Relaxed surfaces of CsN21O6Ti24 (C2/m)

Miller indices refer to the conventional cell with roughly a = 5.2 Å, b = 9.0 Å, c = 24.2 Å, beta = 90.1°. A slab's termination, or an adsorbate's site, needn't be the most stable one. Unless it was free, the lattice is the bulk crystal's, which may come from another functional.

A (001) slab (2 Cs, 42 N, 12 O and 48 Ti atoms), relaxed in r2SCAN:
104
Lattice="5.192 0 0 0.0094 8.9874 0 0 0 40.7543" pbc="T T F"
Cs 0.191 8.633 8.51
O 1.155 0.973 10.811
N 3.758 2.477 10.798
O 1.162 3.983 10.824
O 3.757 5.485 10.827
N 1.156 7.003 10.791
O 3.772 8.479 10.813
Ti 2.074 2.472 11.705
Ti 4.589 3.936 11.679
Ti 1.995 5.54 11.701
Ti 4.589 1.035 11.831
Ti 4.673 6.972 11.8
Ti 2.032 8.431 11.786
N 2.883 1.002 13.019
N 0.29 2.498 13.009
N 2.903 3.973 13.01
N 0.312 5.484 13.005
N 2.883 6.971 13.014
N 0.305 8.472 13.04
Ti 1.142 3.982 14.232
Ti 3.763 5.491 14.244
Ti 1.175 0.989 14.252
Ti 3.757 2.48 14.271
Ti 1.175 6.983 14.272
Ti 3.756 8.477 14.263
N 4.618 0.999 15.473
N 2.017 2.482 15.468
N 4.636 3.987 15.464
N 2.025 5.484 15.465
N 4.621 6.965 15.472
N 2.047 8.48 15.48
Ti 2.9 3.985 16.63
Ti 0.298 8.479 16.639
Ti 2.888 0.988 16.718
Ti 0.298 2.489 16.712
Ti 0.299 5.478 16.71
Ti 2.899 6.978 16.715
N 1.168 1.003 17.929
N 3.767 2.47 17.925
N 1.15 3.984 17.926
N 3.771 5.496 17.926
N 1.175 6.963 17.926
N 3.746 8.477 17.928
Ti 4.678 0.89 19.076
Ti 2.086 2.582 19.076
Ti 4.51 3.983 19.077
Ti 2.088 5.384 19.074
Ti 4.686 7.075 19.077
Ti 1.924 8.475 19.078
O 2.892 0.987 20.377
O 0.297 2.485 20.377
N 2.893 3.983 20.378
O 0.301 5.481 20.377
O 2.898 6.979 20.377
N 0.306 8.477 20.377
Ti 1.104 0.89 21.679
Ti 3.703 2.582 21.678
Ti 1.275 3.985 21.677
Ti 3.705 5.384 21.677
Ti 1.111 7.076 21.68
Ti 3.881 8.477 21.678
N 4.614 1.002 22.83
N 2.022 2.469 22.826
N 4.645 3.983 22.826
N 2.024 5.497 22.829
N 4.62 6.963 22.828
N 2.049 8.476 22.829
Ti 2.891 0.983 24.042
Ti 0.302 2.484 24.037
Ti 0.3 5.482 24.039
Ti 2.9 6.982 24.044
Ti 2.901 3.981 24.115
Ti 0.299 8.474 24.124
N 1.173 0.99 25.286
N 3.763 2.473 25.282
N 1.152 3.98 25.274
N 3.77 5.494 25.283
N 1.174 6.976 25.289
N 3.755 8.473 25.29
Ti 4.624 0.992 26.484
Ti 2.014 2.483 26.502
Ti 4.635 3.983 26.491
Ti 2.024 5.477 26.482
Ti 4.628 6.968 26.51
Ti 2.057 8.477 26.522
N 2.9 0.975 27.745
N 0.306 2.471 27.736
N 2.894 3.988 27.715
N 0.316 5.488 27.74
N 2.887 6.976 27.749
N 0.296 8.487 27.745
Ti 3.793 2.438 28.924
Ti 1.116 1 29.049
Ti 1.167 4.029 28.968
Ti 3.718 5.487 28.954
Ti 1.204 6.92 29.054
Ti 3.802 8.524 29.075
O 2.034 2.5 29.944
O 4.619 3.981 29.941
O 4.634 6.975 29.928
O 2.037 8.477 29.931
N 4.624 0.995 29.956
N 2.043 5.456 29.963
Cs 3.008 3.826 32.245

A (13-3) slab (5 Cs, 105 N, 30 O and 120 Ti atoms), relaxed in r2SCAN with the first 175 atoms held:
260
Lattice="8.9874 0 0 3.9915 25.6796 0 0 0 33.3668" pbc="T T F"
N 5.504 22.378 12.474
N 8.495 22.389 12.488
N 11.479 22.383 12.468
N 2.988 4.503 12.621
N 6.014 4.504 12.618
N 8.993 4.51 12.643
Ti 4 23.757 12.933
Ti 6.997 23.838 12.909
Ti 9.99 23.836 12.905
Ti 4.499 6.008 13.042
Cs 8.743 14.883 12.987
Ti 1.502 5.928 13.066
Ti 7.496 5.929 13.07
O 3.996 17.699 13.125
N 7.002 17.67 13.123
O 9.983 17.697 13.118
N 8.493 25.255 13.332
N 5.511 25.263 13.354
N 11.472 25.262 13.357
N 2.994 7.387 13.501
N 6.007 7.383 13.507
N 8.991 7.376 13.487
Ti 8.445 18.833 13.637
Ti 5.552 18.881 13.605
Ti 8.993 0.909 13.7
Ti 11.479 18.853 13.7
Ti 3.1 0.963 13.863
Ti 5.898 0.962 13.863
Ti 1.504 8.79 13.943
Ti 7.487 8.808 13.921
Ti 4.509 8.818 13.95
N 3.99 20.336 14.074
N 7 20.32 14.064
N 10.001 20.323 14.072
O 1.506 2.452 14.22
N 4.502 2.451 14.219
O 7.497 2.451 14.219
N 9.006 10.246 14.365
N 2.994 10.259 14.367
N 5.995 10.262 14.375
Ti 5.508 21.774 14.518
Ti 8.487 21.765 14.489
Ti 11.491 21.792 14.496
Ti 3.105 3.941 14.576
Ti 5.903 3.94 14.576
Ti 8.998 3.994 14.739
Ti 10.504 11.729 14.739
Ti 4.55 11.75 14.801
Ti 7.443 11.702 14.834
N 6.988 23.2 14.932
N 10.001 23.195 14.938
N 4.004 23.207 14.952
N 1.523 5.321 15.082
N 4.502 5.327 15.107
N 7.484 5.32 15.085
O 3.012 12.886 15.321
N 5.993 12.912 15.316
O 8.999 12.884 15.314
Ti 8.496 24.574 15.397
Ti 5.499 24.653 15.369
Ti 11.493 24.655 15.373
Ti 3.005 6.746 15.534
Ti 5.998 6.745 15.53
Ti 8.995 6.825 15.506
Cs 4.252 15.7 15.451
O 5.492 18.514 15.582
O 8.492 18.516 15.589
N 11.499 18.487 15.587
N 2.99 0.399 15.821
N 6.016 0.4 15.818
N 8.998 0.393 15.796
N 1.516 8.2 15.971
N 4.5 8.193 15.951
N 7.491 8.204 15.965
Ti 3.954 19.65 16.101
Ti 10.048 19.698 16.069
Ti 4.502 1.726 16.164
Ti 6.988 19.67 16.164
Ti 1.407 1.779 16.327
Ti 7.597 1.78 16.327
Ti 2.996 9.625 16.385
Ti 6 9.607 16.407
Ti 9.005 9.635 16.414
N 5.51 21.14 16.536
N 11.496 21.138 16.528
N 8.486 21.153 16.538
O 3.006 3.268 16.683
O 6.003 3.269 16.684
N 8.998 3.269 16.683
N 4.515 11.063 16.829
N 7.491 11.076 16.831
N 10.491 11.079 16.839
Ti 1.412 4.757 17.04
Ti 7.602 4.758 17.04
Ti 3.996 22.582 16.953
Ti 7 22.61 16.96
Ti 10.005 22.591 16.982
Ti 4.507 4.811 17.203
Ti 6.013 12.546 17.203
Ti 2.952 12.519 17.298
Ti 9.047 12.567 17.265
N 5.51 24.012 17.402
N 8.501 24.024 17.416
N 11.484 24.017 17.396
N 2.993 6.137 17.549
N 6.02 6.138 17.546
N 8.998 6.144 17.571
O 4.508 13.701 17.778
O 7.508 13.703 17.785
N 10.489 13.729 17.78
Ti 7.002 25.472 17.837
Ti 9.995 25.471 17.833
Cs 8.748 16.517 17.915
Ti 4.005 25.392 17.861
Ti 1.507 7.562 17.994
Ti 4.504 7.642 17.97
Ti 7.501 7.563 17.998
O 9.989 19.331 18.046
O 4.001 19.333 18.053
N 7.008 19.305 18.051
N 1.525 1.217 18.282
N 4.507 1.21 18.26
N 7.486 1.216 18.285
N 3 9.021 18.429
N 6.013 9.017 18.435
N 8.996 9.01 18.415
Ti 5.557 20.515 18.533
Ti 8.998 2.543 18.628
Ti 8.45 20.467 18.565
Ti 11.484 20.488 18.628
Ti 3.106 2.597 18.791
Ti 5.904 2.597 18.791
Ti 7.492 10.442 18.849
Ti 10.497 10.424 18.871
Ti 4.514 10.452 18.878
N 3.995 21.971 19.002
N 7.005 21.955 18.992
N 10.006 21.957 19
O 1.512 4.086 19.148
N 4.507 4.086 19.147
O 7.503 4.085 19.147
N 3 11.894 19.295
N 6 11.896 19.303
N 9.011 11.88 19.293
Ti 5.514 23.408 19.446
Ti 8.492 23.399 19.417
Ti 11.497 23.427 19.424
Ti 3.111 5.575 19.504
Ti 5.909 5.574 19.504
Ti 9.004 5.628 19.667
Ti 4.556 13.384 19.729
Ti 10.509 13.363 19.667
Ti 7.449 13.336 19.762
N 4.01 24.841 19.88
N 6.993 24.834 19.86
N 10.006 24.83 19.866
N 1.529 6.955 20.01
N 4.507 6.961 20.035
N 7.489 6.954 20.013
O 3.017 14.52 20.249
N 5.998 14.546 20.244
O 9.004 14.518 20.242
Ti 4.51 0.529 20.325
Ti 1.513 0.608 20.297
Ti 7.507 0.609 20.301
Ti 9.001 8.459 20.434
Cs 4.257 17.334 20.379
Ti 3.01 8.38 20.462
Ti 6.004 8.379 20.458
N 2.995 2.034 20.749
N 6.021 2.035 20.746
N 9.004 2.027 20.724
N 4.505 9.827 20.879
N 7.496 9.838 20.893
N 10.509 9.834 20.899
O 4.005 16.617 7.942
O 9.993 16.673 7.884
N 6.978 16.441 8.053
Ti 5.576 17.419 8.637
Ti 8.436 17.321 8.684
Ti 11.482 17.455 8.66
N 7.008 18.908 9.137
N 10.004 18.942 9.232
N 3.978 18.976 9.186
Cs 4.271 14.309 9.59
Ti 5.491 20.239 9.726
Ti 8.494 20.225 9.727
Ti 11.491 20.267 9.727
N 4.005 21.685 10
N 6.988 21.667 9.984
N 9.991 21.671 9.993
O 5.494 16.933 10.5
N 11.499 16.919 10.467
O 8.489 16.911 10.561
Ti 5.514 23.033 10.586
Ti 8.489 22.98 10.583
Ti 11.474 23.039 10.588
N 6.994 24.519 10.826
N 9.989 24.519 10.825
N 3.998 24.491 10.86
Ti 10.059 18.089 11.124
Ti 3.952 18.09 11.159
Ti 6.982 18.085 11.222
Ti 4.5 0.042 11.391
Ti 1.429 0.163 11.448
Ti 7.57 0.164 11.45
N 8.995 1.682 11.622
N 5.503 19.534 11.59
N 8.482 19.537 11.589
N 11.492 19.54 11.593
O 3.035 1.662 11.739
O 5.968 1.663 11.74
Ti 4.001 20.967 12.069
Ti 6.991 20.985 12.055
Ti 9.994 20.971 12.079
Ti 1.393 3.054 12.324
Ti 7.609 3.054 12.323
Ti 4.501 3.158 12.365
Ti 4.508 3.379 21.002
Ti 1.399 3.486 21.045
Ti 7.616 3.486 21.044
Ti 3.009 11.236 21.279
Ti 6.004 11.221 21.304
Ti 9 11.239 21.289
O 3.041 4.875 21.627
O 5.974 4.877 21.627
N 9.001 4.856 21.745
N 4.518 12.676 21.774
N 7.496 12.684 21.771
N 10.494 12.684 21.773
Ti 1.438 6.372 21.919
Ti 7.58 6.374 21.921
Ti 4.509 6.494 21.977
Ti 2.948 14.144 22.247
Ti 6.019 14.154 22.152
Ti 9.053 14.191 22.213
N 3.012 7.699 22.541
N 6.005 7.7 22.54
N 9.002 7.729 22.506
Ti 1.526 9.182 22.78
Ti 4.51 9.237 22.785
Ti 7.488 9.189 22.783
O 4.517 15.298 22.806
O 7.495 15.274 22.834
N 10.503 15.283 22.867
N 8.996 10.544 23.361
N 3.008 10.552 23.367
N 6.014 10.558 23.376
Ti 4.51 11.999 23.633
Ti 7.505 12.005 23.632
Ti 10.495 11.972 23.634
N 2.995 13.274 24.126
N 9.019 13.266 24.138
N 5.999 13.31 24.192
Ti 10.498 14.821 24.716
Ti 4.567 14.883 24.702
Ti 7.451 14.879 24.718
N 6.005 15.713 25.389
O 3.01 15.53 25.494
O 9.004 15.539 25.495

A (203) slab (5 Cs, 105 N, 30 O and 120 Ti atoms), relaxed in r2SCAN with the first 113 atoms held:
260
Lattice="8.9955 0 0 -4.4978 25.4131 0 0 0 30.3186" pbc="T T F"
Ti 0 9.278 12.677
Ti 2.981 9.301 12.67
Ti 6.015 9.301 12.67
N 0 2.936 12.75
O 2.999 2.936 12.75
O 5.996 2.936 12.75
Ti -1.517 21.984 12.83
Ti 1.517 21.984 12.83
Ti 4.498 22.007 12.823
N -1.494 10.73 13.143
N 1.494 10.73 13.143
Ti 1.4 4.413 13.159
Ti 7.595 4.413 13.159
N 4.498 10.724 13.165
Ti 4.498 4.461 13.322
N -2.986 23.4 13.308
N 0 23.397 13.322
N 2.986 23.4 13.308
Ti 0 12.131 13.573
N 0 5.782 13.732
N 2.985 5.772 13.706
N 6.01 5.772 13.706
Ti 3.036 12.212 13.65
Ti 5.959 12.212 13.65
O -1.495 18.692 13.795
O 1.495 18.692 13.795
N 4.498 18.671 13.817
Ti -1.502 24.837 13.79
Ti 1.502 24.837 13.79
Ti 4.498 24.757 13.814
Cs 0 16.009 13.994
Ti 1.502 7.182 14.198
Ti 7.494 7.182 14.198
Ti 4.498 7.262 14.174
O -1.495 13.326 14.193
O 1.495 13.326 14.193
N 4.498 13.348 14.172
N 1.513 0.833 14.282
N 4.498 0.824 14.256
N 7.483 0.833 14.282
Ti -3.036 19.807 14.338
Ti 3.036 19.807 14.338
Ti 0 19.887 14.415
Ti 0 2.144 14.666
N 0 8.621 14.666
N 2.986 8.619 14.68
N 6.009 8.619 14.68
Ti 3.097 2.193 14.83
Ti 5.898 2.193 14.83
N -1.494 21.289 14.845
N 1.494 21.289 14.845
N 4.498 21.295 14.823
O 1.498 3.67 15.238
N 4.498 3.67 15.238
O 7.497 3.67 15.238
Ti -1.517 10.035 15.158
Ti 1.517 10.035 15.158
Ti 4.498 10.012 15.165
Ti -2.981 22.718 15.318
Ti 0 22.741 15.311
Ti 2.981 22.718 15.318
Ti 3.097 5.147 15.646
Ti 5.898 5.147 15.646
N 3.004 11.464 15.63
N 5.992 11.464 15.63
N 0 11.458 15.653
Ti 0 5.195 15.81
N -1.511 24.134 15.796
N 1.511 24.134 15.796
N 4.498 24.131 15.81
Ti -1.461 12.946 16.138
Ti 1.461 12.946 16.138
Ti 4.498 12.865 16.061
N 1.513 6.506 16.193
N 4.498 6.516 16.219
N 7.483 6.506 16.193
Ti 4.498 0.077 16.301
Ti 1.502 0.158 16.277
Ti 7.494 0.158 16.277
O -3.003 19.426 16.283
N 0 19.405 16.304
O 3.003 19.426 16.283
Cs 4.498 16.743 16.482
N 0 1.558 16.744
Ti 2.996 7.916 16.686
Ti 5.999 7.916 16.686
Ti 0 7.996 16.662
N 0 14.082 16.659
O 3.003 14.06 16.681
O 5.993 14.06 16.681
N 2.985 1.567 16.77
N 6.01 1.567 16.77
Ti -1.461 20.541 16.826
Ti 1.461 20.541 16.826
Ti 4.498 20.621 16.903
Ti 4.498 2.878 17.153
N -1.511 9.353 17.167
N 1.511 9.353 17.167
N 4.498 9.355 17.153
Ti 1.4 2.927 17.317
Ti 7.595 2.927 17.317
N -3.004 22.023 17.333
N 0 22.028 17.31
N 3.004 22.023 17.333
Ti 2.981 10.769 17.646
Ti 6.015 10.769 17.646
N 0 4.404 17.726
O 2.999 4.404 17.726
O 5.996 4.404 17.726
Ti 0 10.746 17.652
Ti -1.517 23.452 17.805
Ti 1.517 23.452 17.805
Ti 4.498 23.475 17.799
N 4.498 9.46 8.276
Ti 4.498 3.296 8.404
N 3.03 4.443 8.739
N 5.965 4.443 8.739
O -1.484 17.619 8.652
O 1.484 17.619 8.652
Ti 3.132 10.653 8.821
Ti 5.863 10.653 8.821
N 4.498 17.453 8.784
Ti 0 10.805 8.899
O -1.512 11.802 8.878
O 1.512 11.802 8.878
Cs 0 14.794 9.025
N 4.498 11.87 9.265
Ti 1.599 5.731 9.379
Ti 7.396 5.731 9.379
Ti 4.498 5.832 9.395
Ti -3.049 18.373 9.376
Ti 3.049 18.373 9.376
Ti 0 18.478 9.402
N 0 25.027 9.412
N 0 7.067 9.637
N 2.955 7.129 9.717
N 6.041 7.129 9.717
Ti 3.123 0.849 9.919
Ti 5.873 0.849 9.919
N 4.498 19.936 9.86
N -1.485 19.966 9.935
N 1.485 19.966 9.935
Ti 4.498 8.489 10.113
N 4.498 2.24 10.195
Ti -1.456 8.426 10.227
Ti 1.456 8.426 10.227
O 1.547 2.229 10.361
O 7.448 2.229 10.361
Ti -2.997 21.246 10.466
Ti 2.997 21.246 10.466
Ti 0 21.283 10.48
N 2.994 9.962 10.647
N 6.001 9.962 10.647
Ti 3.048 3.639 10.651
Ti 5.948 3.639 10.651
N 0 9.953 10.657
Ti 0 3.464 10.803
N -1.517 22.665 10.796
N 1.517 22.665 10.796
N 4.498 22.677 10.772
Ti 0 24.024 11.149
N 1.49 5.002 11.207
N 7.505 5.002 11.207
Ti -1.453 11.441 11.233
Ti 1.453 11.441 11.233
Ti 4.498 11.409 11.166
O -3.002 17.949 11.236
N 0 17.949 11.204
O 3.002 17.949 11.236
N 4.498 5.044 11.263
Cs 4.498 15.225 11.293
Ti -3.023 24.007 11.414
Ti 3.023 24.007 11.414
Ti 0 6.452 11.727
N 0 12.623 11.654
O 3.001 12.586 11.699
O 5.995 12.586 11.699
N 0 0.021 11.761
N 2.988 0.099 11.752
N 6.007 0.099 11.752
Ti 3.004 6.448 11.777
Ti 5.991 6.448 11.777
Ti -1.453 19.097 11.857
Ti 1.453 19.097 11.857
Ti 4.498 19.125 11.927
Ti 4.498 1.467 12.218
N 1.505 7.867 12.183
N 4.498 7.892 12.175
N 7.491 7.867 12.183
Ti 1.369 1.393 12.268
Ti 7.627 1.393 12.268
N -3.008 20.55 12.328
N 3.008 20.55 12.328
N 0 20.562 12.332
N -1.474 12.159 18.128
N 1.474 12.159 18.128
Ti 1.37 5.932 18.205
Ti 7.626 5.932 18.205
N 4.498 12.188 18.151
Ti 4.498 5.85 18.255
N -2.996 24.879 18.292
N 0 24.87 18.273
N 2.996 24.879 18.292
Ti 0 13.829 18.541
Ti 2.988 0.898 18.71
Ti 6.008 0.898 18.71
N 2.991 7.234 18.722
N 6.004 7.234 18.722
N 0 7.297 18.726
Ti 0 0.863 18.772
Ti 3.033 13.881 18.765
Ti 5.963 13.881 18.765
O -1.476 20.227 18.84
O 1.476 20.227 18.84
N 4.498 20.232 18.819
O -1.439 14.838 19.048
O 1.439 14.838 19.048
N 4.498 14.899 19.036
Cs 0 17.482 19.026
Ti -1.436 8.74 19.063
Ti 1.436 8.74 19.063
N 4.498 2.276 19.208
Ti -3.037 21.429 19.211
Ti 3.037 21.429 19.211
Ti 0 21.525 19.214
N 1.484 2.316 19.277
N 7.512 2.316 19.277
Ti 4.498 8.766 19.292
N 2.981 10.079 19.646
N 6.015 10.079 19.646
Ti 0 3.841 19.672
N 0 10.074 19.728
Ti 3.042 3.674 19.829
Ti 5.953 3.674 19.829
N -1.494 22.784 19.871
N 1.494 22.784 19.871
N 4.498 22.78 19.865
Ti -1.628 11.473 19.977
Ti 1.628 11.473 19.977
Ti 4.498 11.653 20.035
O 1.554 5.094 20.112
O 7.441 5.094 20.112
Ti 0 24.231 20.143
Ti -3.007 24.232 20.176
Ti 3.007 24.232 20.176
N 4.498 5.077 20.295
Ti 3.129 6.485 20.548
Ti 5.866 6.485 20.548
N 2.944 12.684 20.472
N 6.052 12.684 20.472
N 2.975 0.133 20.777
N 6.021 0.133 20.777
N 0 0.19 20.86
Ti 1.606 1.538 21.095
Ti 4.498 1.461 21.066
Ti 7.39 1.538 21.095
N 4.498 7.715 21.05
N 3.03 2.844 21.737
N 5.965 2.844 21.737
Ti 4.498 3.995 22.07

A (13-2) slab (5 Cs, 105 N, 30 O and 120 Ti atoms), relaxed in r2SCAN:
260
Lattice="8.9874 0 0 -0.505 24.9843 0 0 0 30.7605" pbc="T T F"
O 1.001 16.298 8.151
O 3.986 16.141 8.275
N 6.976 16.094 8.256
Ti 0.012 2.311 8.521
N 1.48 3.441 8.911
N 7.529 3.439 8.911
Ti 5.544 16.925 8.967
Ti 8.427 16.903 8.973
Ti 2.496 16.982 8.99
N 8.487 23.523 9.336
Ti 2.898 4.703 9.632
Ti 6.112 4.697 9.631
N 6.989 18.431 9.58
N 3.966 18.468 9.608
Ti 0.012 4.773 9.672
N 1.004 18.462 9.66
N 4.504 6.017 9.934
Ti 0.875 24.727 9.911
Ti 7.117 24.731 9.912
N 1.53 6.08 10.043
N 7.481 6.074 10.043
N 0.011 1.128 10.238
Ti 8.482 19.674 10.242
Cs 4.02 13.716 10.3
Ti 2.495 19.725 10.264
Ti 5.482 19.691 10.255
O 2.95 1.102 10.407
O 6.056 1.102 10.405
N 0.996 21.084 10.649
N 3.996 21.106 10.64
N 6.978 21.079 10.633
Ti 3.036 7.339 10.715
Ti 5.98 7.327 10.712
Ti 1.464 2.51 10.774
Ti 7.546 2.511 10.774
Ti 0.005 7.375 10.755
N 2.491 16.361 10.778
O 5.483 16.36 10.809
O 8.474 16.37 10.816
Ti 4.504 2.319 10.915
Ti 8.484 22.419 11.021
N 1.516 8.773 11.107
N 4.515 8.77 11.073
N 7.491 8.772 11.088
Ti 2.528 22.4 11.325
Ti 5.458 22.391 11.324
N 3.021 3.831 11.396
N 5.99 3.831 11.397
N 0.01 3.858 11.486
Ti 1.054 17.474 11.5
Ti 3.937 17.459 11.528
Ti 6.974 17.459 11.582
N 3.995 23.797 11.715
N 1.009 23.883 11.696
N 6.981 23.883 11.695
Ti 2.973 10.037 11.805
Ti 6.016 9.991 11.788
Ti 0.05 10.082 11.812
Ti 4.505 5.232 12.002
Ti 1.513 5.202 12.07
Ti 7.499 5.207 12.072
N 2.493 18.899 12.07
N 5.493 18.895 12.06
N 8.471 18.899 12.064
Ti 0.008 0.246 12.239
N 1.521 11.308 12.214
O 4.522 11.283 12.192
O 7.496 11.283 12.206
Ti 3.133 0.158 12.265
Ti 5.87 0.16 12.265
N 0.011 6.611 12.578
N 3.008 6.61 12.561
N 6.004 6.608 12.562
Ti 0.974 20.31 12.679
Ti 3.987 20.277 12.671
Ti 7.005 20.326 12.654
N 4.503 1.663 12.809
Cs 8.628 14.141 12.803
O 1.515 1.681 12.853
O 7.492 1.681 12.852
Ti 1.512 7.974 13.143
Ti 4.512 7.98 13.146
Ti 7.496 7.988 13.137
N 8.487 21.723 13.137
N 2.487 21.694 13.182
N 5.498 21.692 13.18
Ti 3.087 3.127 13.306
Ti 5.923 3.126 13.306
N 6.991 16.924 13.414
O 0.983 16.951 13.412
O 3.978 16.957 13.41
Ti 0.014 3.154 13.514
N 0.029 9.408 13.648
N 2.998 9.408 13.662
N 6.002 9.409 13.668
Ti 0.985 23.127 13.669
Ti 7.003 23.128 13.674
Ti 3.998 23.049 13.765
N 1.532 4.432 14
N 4.506 4.419 14.013
N 7.48 4.43 14.001
Ti 5.532 18.124 14.005
Ti 8.429 18.062 14.027
Ti 1.532 10.91 14.114
Ti 2.476 18.106 14.095
Ti 4.567 10.934 14.182
Ti 7.464 10.856 14.215
N 2.479 24.492 14.259
N 5.513 24.491 14.261
N 8.49 24.487 14.251
Ti 3.014 5.828 14.506
Ti 5.999 5.825 14.507
Ti 0.012 5.908 14.508
N 0.996 19.487 14.62
N 3.984 19.487 14.638
N 6.991 19.484 14.614
Ti 4.503 0.79 14.688
O 0.027 11.97 14.783
O 3.02 11.989 14.776
N 6.006 12.01 14.771
Ti 1.416 0.843 14.862
Ti 7.587 0.845 14.862
N 1.522 7.226 15.115
N 4.503 7.228 15.08
N 7.501 7.225 15.113
Ti 2.489 20.919 15.147
Ti 5.51 20.899 15.129
Ti 8.479 20.883 15.134
N 0.011 2.281 15.38
O 3.018 2.28 15.38
O 5.991 2.281 15.38
Cs 4.252 14.773 15.38
Ti 2.994 8.646 15.632
Ti 6.015 8.627 15.613
Ti 0.025 8.662 15.627
N 1.004 22.32 15.648
N 6.982 22.319 15.646
N 4.001 22.318 15.68
Ti 1.422 3.716 15.898
Ti 7.593 3.718 15.898
N 2.499 17.536 15.989
O 5.484 17.556 15.984
O 8.477 17.575 15.977
Ti 4.506 3.771 16.073
N 1.513 10.062 16.146
N 4.52 10.058 16.122
N 7.508 10.058 16.14
Ti 8.492 23.638 16.253
Ti 2.505 23.721 16.253
Ti 5.49 23.717 16.255
N 0.014 5.059 16.509
N 2.991 5.054 16.499
N 6.025 5.053 16.501
Ti 1.04 18.689 16.546
Ti 3.937 18.611 16.579
Ti 6.972 18.635 16.646
N 4.503 0.142 16.748
Ti 6.028 11.439 16.665
Ti 0.075 11.483 16.734
N 1.529 0.131 16.76
N 7.477 0.129 16.76
Ti 2.972 11.422 16.755
Ti 4.506 6.496 16.996
Ti 1.501 6.417 17.086
Ti 7.519 6.418 17.091
N 2.503 20.137 17.092
N 5.507 20.138 17.098
N 8.475 20.138 17.112
Ti 0.008 1.407 17.246
N 1.513 12.622 17.346
O 7.521 12.594 17.348
O 4.526 12.589 17.35
Ti 3.086 1.435 17.454
Ti 5.922 1.434 17.454
N 0.017 7.822 17.624
N 3.006 7.853 17.581
N 6.017 7.851 17.578
Ti 1.008 21.557 17.623
Ti 3.992 21.566 17.614
Ti 6.993 21.571 17.618
O 1.517 2.88 17.909
O 7.494 2.881 17.908
N 4.506 2.898 17.951
Cs -0.124 15.404 17.957
Ti 1.499 9.22 18.106
Ti 7.53 9.235 18.081
Ti 4.517 9.268 18.09
N 2.5 22.938 18.198
N 5.496 22.935 18.2
N 8.493 22.934 18.182
Ti 0.014 4.315 18.522
Ti 3.139 4.401 18.495
Ti 5.876 4.403 18.495
N 6.983 18.238 18.546
O 1.008 18.263 18.555
O 3.983 18.262 18.568
N 0.033 10.646 18.697
N 6.012 10.646 18.691
N 3.011 10.651 18.7
Ti 1.005 24.339 18.689
Ti 6.991 24.343 18.69
Ti 3.999 24.314 18.758
Ti 8.454 19.464 18.948
N 4.509 5.749 19.045
Ti 5.531 19.509 18.955
Ti 2.488 19.554 18.973
N 1.523 5.662 19.065
N 7.495 5.662 19.065
Ti 1.53 12.086 19.178
Ti 4.567 12.086 19.233
N 0.011 0.703 19.274
Ti 7.45 12.071 19.26
N 3.019 0.73 19.363
N 5.988 0.73 19.365
Ti 5.976 7.146 19.435
Ti 3.046 7.154 19.437
Ti 0.02 7.127 19.74
N 1.013 20.774 19.672
N 3.989 20.775 19.687
N 6.988 20.772 19.654
Ti 4.505 2.242 19.845
O 0.03 13.175 19.944
Ti 1.463 2.05 19.986
Ti 7.545 2.051 19.987
O 3.021 13.185 19.951
N 6.014 13.184 19.982
Ti 2.524 22.219 20.048
Ti 5.468 22.207 20.046
Ti 8.499 22.17 20.005
N 4.508 8.44 20.12
N 1.526 8.466 20.127
N 7.508 8.461 20.111
O 2.953 3.459 20.355
O 6.059 3.459 20.353
N 0.011 3.433 20.523
Ti 6.009 9.821 20.497
Ti 0.022 9.871 20.518
Ti 3.022 9.854 20.506
Cs 4.484 15.829 20.461
N 1.023 23.472 20.718
N 6.974 23.465 20.717
Ti 1.387 4.815 20.849
Ti 7.629 4.819 20.849
N 4 23.528 20.826
N 7.5 11.084 21.101
Ti -0.495 24.773 21.089
Ti 2.392 24.849 21.129
Ti 5.606 24.843 21.128
N 1.515 11.114 21.18
N 4.538 11.077 21.152
N 0.017 6.022 21.425
N 1.48 1.122 21.85
N 7.529 1.12 21.849
Ti 0.077 12.642 21.788
Ti 2.96 12.621 21.793
Ti 6.008 12.564 21.77
Ti 0.01 2.25 22.24
O 4.518 13.404 22.486
N 1.528 13.451 22.504
O 7.503 13.247 22.609
